Relaxed surfaces of La3Zn3As3N2 (Pmmn)

Miller indices refer to the conventional cell with roughly a = 12.3 Å, b = 4.1 Å, c = 9.1 Å. A slab's termination, or an adsorbate's site, needn't be the most stable one. Unless it was free, the lattice is the bulk crystal's, which may come from another functional.

A (012) slab with C added as an adsorbate (18 As, 1 C, 18 La, 12 N and 18 Zn atoms, net moment 0.2 μB), relaxed in RPBE with the first 39 atoms held:
67
Lattice="12.2782 0 0 0 12.5415 0 0 0 23.5773" pbc="T T F"
Zn 9.209 9.809 6.79
Zn 1.044 9.52 6.88
Zn 5.096 9.52 6.88
As 1.065 12.053 7.005
As 5.074 12.053 7.005
As 9.209 12.37 6.963
N 1.227 3.415 7.148
N 4.912 3.415 7.148
La 9.209 5.785 7.283
As 3.07 8.224 7.398
La 3.07 2.091 7.497
La 0.876 5.653 7.532
La 5.263 5.653 7.532
As 7.26 8.432 7.482
As 11.157 8.432 7.482
La 6.791 2.41 7.84
La 11.627 2.41 7.84
Zn 7.187 11.155 8.03
Zn 11.231 11.155 8.03
N 7.413 4.741 8.198
N 11.004 4.741 8.198
Zn 3.07 10.893 8.159
Zn 1.073 12.173 9.647
Zn 5.066 12.173 9.647
Zn 9.209 12.472 9.555
N 1.231 5.898 9.899
N 4.908 5.898 9.899
As 9.209 2.383 10.295
La 9.209 8.565 10.272
As 1.101 2.132 10.385
As 5.038 2.132 10.385
La 0.846 8.238 10.387
La 5.293 8.238 10.387
La 6.986 5.017 10.69
La 11.432 5.017 10.69
As 7.241 11.123 10.693
As 11.177 11.123 10.693
La 3.07 4.69 10.806
As 3.07 10.872 10.782
N 7.34 7.364 11.231
N 11.077 7.363 11.231
Zn 7.15 1.18 11.392
Zn 11.267 1.18 11.392
Zn 3.069 0.783 11.533
Zn 9.207 2.523 12.932
Zn 1.078 2.182 13.038
Zn 5.059 2.182 13.038
N 1.111 8.724 13.062
N 5.028 8.724 13.063
La 9.208 11.763 13.083
La 0.578 10.88 13.228
La 5.558 10.881 13.225
La 7.166 7.528 13.537
La 11.252 7.527 13.537
As 1.13 4.885 13.644
As 5.008 4.885 13.646
As 9.208 4.998 13.715
La 3.07 7.595 13.658
C 9.209 9.269 13.89
N 7.969 9.846 13.875
N 10.45 9.846 13.877
As 3.068 0.908 14.117
As 7.171 1.271 14.073
As 11.245 1.271 14.074
Zn 3.069 3.498 14.343
Zn 7.124 3.797 14.262
Zn 11.292 3.797 14.261

A (012) slab (18 As, 18 La, 12 N and 18 Zn atoms), relaxed in RPBE with the first 39 atoms held:
66
Lattice="12.2782 0 0 0 12.5415 0 0 0 23.5773" pbc="T T F"
Zn 9.209 9.809 6.79
Zn 1.044 9.52 6.88
Zn 5.096 9.52 6.88
As 1.065 12.053 7.005
As 5.074 12.053 7.005
As 9.209 12.37 6.963
N 1.227 3.415 7.148
N 4.912 3.415 7.148
La 9.209 5.785 7.283
As 3.07 8.224 7.398
La 3.07 2.091 7.497
La 0.876 5.653 7.532
La 5.263 5.653 7.532
As 7.26 8.432 7.482
As 11.157 8.432 7.482
La 6.791 2.41 7.84
La 11.627 2.41 7.84
Zn 7.187 11.155 8.03
Zn 11.231 11.155 8.03
N 7.413 4.741 8.198
N 11.004 4.741 8.198
Zn 3.07 10.893 8.159
Zn 1.073 12.173 9.647
Zn 5.066 12.173 9.647
Zn 9.209 12.472 9.555
N 1.231 5.898 9.899
N 4.908 5.898 9.899
As 9.209 2.383 10.295
La 9.209 8.565 10.272
As 1.101 2.132 10.385
As 5.038 2.132 10.385
La 0.846 8.238 10.387
La 5.293 8.238 10.387
La 6.986 5.017 10.69
La 11.432 5.017 10.69
As 7.241 11.123 10.693
As 11.177 11.123 10.693
La 3.07 4.69 10.806
As 3.07 10.872 10.782
N 7.369 7.358 11.178
N 11.048 7.357 11.178
Zn 7.212 1.081 11.433
Zn 11.205 1.081 11.434
Zn 3.069 0.784 11.526
Zn 9.209 2.367 12.916
N 1.272 8.517 12.883
N 4.867 8.517 12.883
Zn 1.046 2.106 13.047
Zn 5.093 2.106 13.047
La 0.652 10.848 13.24
La 5.487 10.848 13.239
La 7.016 7.605 13.544
La 11.4 7.605 13.544
As 1.119 4.829 13.598
As 5.02 4.829 13.598
La 9.208 11.166 13.582
As 9.209 5.037 13.682
La 3.069 7.471 13.792
N 7.366 9.843 13.93
N 11.051 9.843 13.93
As 3.069 0.893 14.115
As 7.206 1.207 14.074
As 11.211 1.207 14.074
Zn 7.185 3.737 14.199
Zn 11.232 3.738 14.199
Zn 3.069 3.453 14.288
